Relaxed crystal structures

Sc3TeS (P21/m), relaxed in r2SCAN:
{"group": "P2_1/m", "cell": {"a": 6.273, "b": 3.854, "c": 8.798, "beta": 94.48}, "sites": [["Sc", "2e", 0.0148, 0.25, 0.1628], ["Sc", "2e", 0.1988, 0.25, 0.585], ["Sc", "2e", 0.5211, 0.25, 0.1567], ["Te", "2e", 0.708, 0.25, 0.6596], ["S", "2e", 0.2371, 0.25, 0.9227]]}

WTeS (P63mc), relaxed in r2SCAN:
{"group": "P6_3mc", "cell": {"a": 3.361, "c": 13.677}, "sites": [["W", "2b", "1/3", "2/3", 0.25], ["S", "2b", "1/3", "2/3", 0.6426], ["Te", "2b", "1/3", "2/3", 0.8887]]}

OsTeS (P213), relaxed in r2SCANh:
{"group": "P2_13", "cell": {"a": 6.038}, "sites": [["Os", "4a", 0.986, 0.986, 0.986], ["S", "4a", 0.3829, 0.3829, 0.3829], ["Te", "4a", 0.6233, 0.6233, 0.6233]]}

W7Te12S14 (P3), relaxed in r2SCAN:
{"group": "P3", "cell": {"a": 8.419, "c": 14.32}, "sites": [["W", "1a", 0, 0, 0], ["W", "3d", 0.2856, 0.8571, 0.0005], ["W", "3d", 0.7142, 0.1428, 0.0007], ["S", "1b", "1/3", "2/3", 0.1095], ["S", "3d", 0.1902, 0.2376, 0.109], ["S", "3d", 0.4759, 0.095, 0.1096], ["S", "1b", "1/3", "2/3", 0.8916], ["S", "3d", 0.1909, 0.2385, 0.8915], ["S", "3d", 0.4761, 0.0955, 0.8921], ["Te", "1b", "1/3", "2/3", 0.5006], ["Te", "3d", 0.8333, 0.6666, 0.5007], ["Te", "1a", 0, 0, 0.6275], ["Te", "3d", 0.5, -0.0004, 0.6272], ["Te", "1c", "2/3", "1/3", 0.3739], ["Te", "3d", 0.1666, 0.3337, 0.3741]]}

W2TeS3 (P3m1), relaxed in r2SCAN:
{"group": "P3m1", "cell": {"a": 3.266, "c": 13.433}, "sites": [["W", "1b", "1/3", "2/3", 0.25], ["S", "1c", "2/3", "1/3", 0.1382], ["Te", "1c", "2/3", "1/3", 0.394], ["S", "1b", "1/3", "2/3", 0.6612], ["W", "1c", "2/3", "1/3", 0.7751], ["S", "1b", "1/3", "2/3", 0.8891]]}

W3TeS5 (R3m), relaxed in r2SCAN:
{"group": "R3m", "cell": {"a": 3.237, "c": 59.984}, "sites": [["W", "3a", 0, 0, 0], ["W", "3a", 0, 0, 0.4517], ["W", "3a", 0, 0, 0.2261], ["Te", "3a", 0, 0, 0.3658], ["S", "3a", 0, 0, 0.0927], ["S", "3a", 0, 0, 0.144], ["S", "3a", 0, 0, 0.8671], ["S", "3a", 0, 0, 0.9184], ["S", "3a", 0, 0, 0.3081]]}

W3TeS5 (P31m), relaxed in r2SCAN:
{"group": "P31m", "cell": {"a": 5.602, "c": 13.47}, "sites": [["W", "3c", 0.3274, 0, 0.25], ["S", "1a", 0, 0, 0.1334], ["S", "2b", "1/3", "2/3", 0.1386], ["S", "1a", 0, 0, 0.3636], ["Te", "2b", "1/3", "2/3", 0.3945], ["S", "3c", 0.3329, 0, 0.6579], ["W", "1a", 0, 0, 0.7724], ["W", "2b", "1/3", "2/3", 0.7722], ["S", "3c", 0.3336, 0, 0.8867]]}

W3TeS5 (C2/m), relaxed in r2SCAN:
{"group": "C2/m", "cell": {"a": 5.598, "b": 9.696, "c": 27.442, "beta": 91.48}, "sites": [["W", "4i", 0.188, 0, 0.1174], ["W", "8j", 0.1784, 0.3301, 0.1174], ["W", "4i", 0.862, 0, 0.3684], ["W", "8j", 0.8711, 0.3303, 0.3685], ["Te", "4i", 0.8573, 0, 0.1881], ["Te", "4i", 0.2107, 0, 0.4395], ["S", "4i", 0.8415, 0, 0.0632], ["S", "8j", 0.841, 0.3334, 0.0606], ["S", "8j", 0.8554, 0.3333, 0.1734], ["S", "4i", 0.1949, 0, 0.3143], ["S", "8j", 0.194, 0.3331, 0.3116], ["S", "8j", 0.2085, 0.3333, 0.4243]]}

ThTeS (Pnma), relaxed in r2SCAN:
{"group": "Pnma", "cell": {"a": 7.887, "b": 4.494, "c": 9.023}, "sites": [["Th", "4c", 0.2124, 0.25, 0.1218], ["S", "4c", 0.8549, 0.25, 0.0682], ["Te", "4c", 0.4711, 0.25, 0.8368]]}

W3TeS5 (Pnma), relaxed in r2SCAN:
{"group": "Pnma", "cell": {"a": 13.829, "b": 9.691, "c": 5.595}, "sites": [["W", "4c", 0.2547, 0.25, 0.9337], ["W", "8d", 0.2474, 0.5802, 0.9237], ["Te", "4c", 0.3944, 0.25, 0.5917], ["S", "4c", 0.1465, 0.25, 0.5953], ["S", "8d", 0.3603, 0.588, 0.5946], ["S", "8d", 0.1365, 0.5779, 0.5927]]}

W3TeS5 (Pnma), relaxed in r2SCAN:
{"group": "Pnma", "cell": {"a": 13.887, "b": 3.242, "c": 16.722}, "sites": [["W", "4c", 0.2623, 0.25, 0.3109], ["W", "4c", 0.2624, 0.75, 0.1386], ["W", "4c", 0.25, 0.25, 0.9749], ["Te", "4c", 0.403, 0.25, 0.197], ["S", "4c", 0.1561, 0.25, 0.1973], ["S", "4c", 0.3694, 0.75, 0.3708], ["S", "4c", 0.3654, 0.75, 0.0229], ["S", "4c", 0.1473, 0.75, 0.3594], ["S", "4c", 0.1426, 0.75, 0.0344]]}
